Relaxed structures: I4/m Ga2Te5(100) on Fd-3m Ge(111)

1 cell of Ga2Te5(100) on 4 of Ge(111), with [001] along [1-21]; the film is strained by +1.0% and −0.2% in the plane and −0.2% along its normal. The learned potential PET-MAD placed the film on the substrate, for up to three pairs of terminations. DFT then relaxed up to 6 Å on each side of the interface, with the rest of the substrate held and the rest of the film rigid, and the same atoms of each slab alone.

The interface (12 Ga, 56 Ge, 4 H and 30 Te atoms), relaxed in r2SCAN+rVV10:
102
Lattice="0 6.9296 0 -8.0016 0 0 0 0 60.48" pbc="T T F"
H -5.991 1.156 6.823
H -1.99 1.156 6.823
H -7.991 4.621 6.823
H -3.99 4.621 6.823
Ge -5.992 1.157 8.365
Ge -1.992 1.157 8.365
Ge -7.993 4.622 8.365
Ge -3.992 4.622 8.365
Ge -7.994 2.312 9.144
Ge -3.993 2.312 9.144
Ge -5.993 5.776 9.144
Ge -1.992 5.776 9.144
Ge -7.994 2.311 11.589
Ge -3.993 2.311 11.589
Ge -5.994 5.775 11.589
Ge -1.993 5.775 11.589
Ge -7.995 0.001 12.411
Ge -3.994 0.001 12.411
Ge -5.994 3.465 12.411
Ge -1.994 3.465 12.411
Ge -4.001 0 14.86
Ge 0 0 14.86
Ge -6.001 3.465 14.86
Ge -2 3.465 14.86
Ge -6.001 1.155 15.677
Ge -2 1.155 15.677
Ge -4.001 4.62 15.677
Ge 0 4.62 15.677
Ge -6.001 1.155 18.127
Ge -2 1.155 18.127
Ge -4.001 4.62 18.127
Ge 0 4.62 18.127
Ge -4.001 2.31 18.944
Ge 0 2.31 18.944
Ge -6.001 5.775 18.944
Ge -2 5.775 18.944
Ge -4.001 2.31 21.394
Ge 0 2.31 21.394
Ge -6.001 5.775 21.394
Ge -2 5.775 21.394
Ge -4.001 0 22.21
Ge 0 0 22.21
Ge -6.001 3.465 22.21
Ge -2 3.465 22.21
Ge -0.017 6.905 24.65
Ge -4.013 0.02 24.665
Ge -6.002 3.457 24.656
Ge -1.991 3.48 24.674
Ge -6.046 1.136 25.473
Ge -1.991 1.163 25.485
Ge -7.981 4.601 25.514
Ge -4.009 4.634 25.46
Ge -6.083 0.975 27.926
Ge -4.187 4.719 27.905
Ge -1.955 1.156 27.964
Ge -7.841 4.664 27.982
Ge -4.077 2.307 28.385
Ge -2.01 5.692 28.548
Ge -7.966 2.334 28.832
Ge -5.995 5.781 29.265
Te -4.607 2.365 30.97
Te -1.539 5.808 31.166
Te -7.61 2.315 31.599
Ga -3.24 0.543 32.332
Ga -3.208 4.142 32.356
Te -1.781 2.327 33.617
Te -4.773 5.803 33.627
Te -0.554 5.797 34.811
Te -5.783 2.342 34.886
Ga -7.192 0.615 36.271
Ga -7.164 4.074 36.289
Te -3.171 5.808 36.269
Te -0.666 2.351 37.63
Te -5.829 5.829 37.758
Te -4.522 2.326 38.792
Te -1.693 5.806 38.923
Ga -3.163 0.609 40.288
Te -7.172 2.343 40.268
Ga -3.191 4.08 40.27
Te -4.667 5.816 41.629
Te -1.828 2.364 41.757
Te -0.521 5.791 42.791
Te -5.694 2.341 42.922
Ga -7.192 0.615 44.269
Ga -7.164 4.074 44.287
Te -3.171 5.808 44.268
Te -0.666 2.351 45.628
Te -5.829 5.829 45.756
Te -4.522 2.326 46.791
Te -1.693 5.806 46.921
Ga -3.163 0.609 48.286
Te -7.172 2.343 48.267
Ga -3.191 4.08 48.268
Te -4.733 5.816 49.614
Te -1.855 2.359 49.755
Te -0.576 5.815 50.714
Te -5.799 2.347 50.925
Te -3.36 5.815 52.023
Ga -7.364 0.665 52.305
Ga -7.362 4.033 52.304
Te -5.907 5.815 53.625
Te -0.709 2.351 53.711

The strained slab of I4/m Ga2Te5(100) alone (12 Ga and 30 Te atoms), relaxed in r2SCAN+rVV10:
42
Lattice="0 6.9296 0 -8.0016 0 0 0 0 36" pbc="T T F"
Te -4.488 2.342 6.628
Te -1.651 5.808 6.569
Ga -3.024 0.56 7.959
Ga -3.024 4.124 7.958
Te -7.009 2.344 8.24
Te -4.585 5.806 9.342
Te -1.809 2.342 9.55
Te -0.518 5.796 10.508
Te -5.653 2.338 10.649
Ga -7.211 0.614 11.992
Ga -7.183 4.072 12.01
Te -3.191 5.806 11.99
Te -0.685 2.349 13.351
Te -5.848 5.827 13.479
Te -4.541 2.324 14.513
Te -1.713 5.804 14.644
Ga -3.182 0.608 16.009
Te -7.191 2.341 15.989
Ga -3.21 4.078 15.991
Te -4.686 5.814 17.35
Te -1.847 2.362 17.478
Te -0.541 5.789 18.512
Te -5.713 2.339 18.643
Ga -7.211 0.614 19.99
Ga -7.183 4.072 20.008
Te -3.191 5.806 19.988
Te -0.685 2.349 21.349
Te -5.848 5.827 21.477
Te -4.541 2.324 22.512
Te -1.713 5.804 22.642
Ga -3.182 0.608 24.008
Te -7.191 2.341 23.988
Ga -3.21 4.078 23.989
Te -4.752 5.814 25.335
Te -1.875 2.357 25.476
Te -0.595 5.813 26.435
Te -5.818 2.345 26.646
Te -3.38 5.813 27.744
Ga -7.383 0.663 28.026
Ga -7.381 4.031 28.025
Te -5.926 5.813 29.346
Te -0.729 2.349 29.433
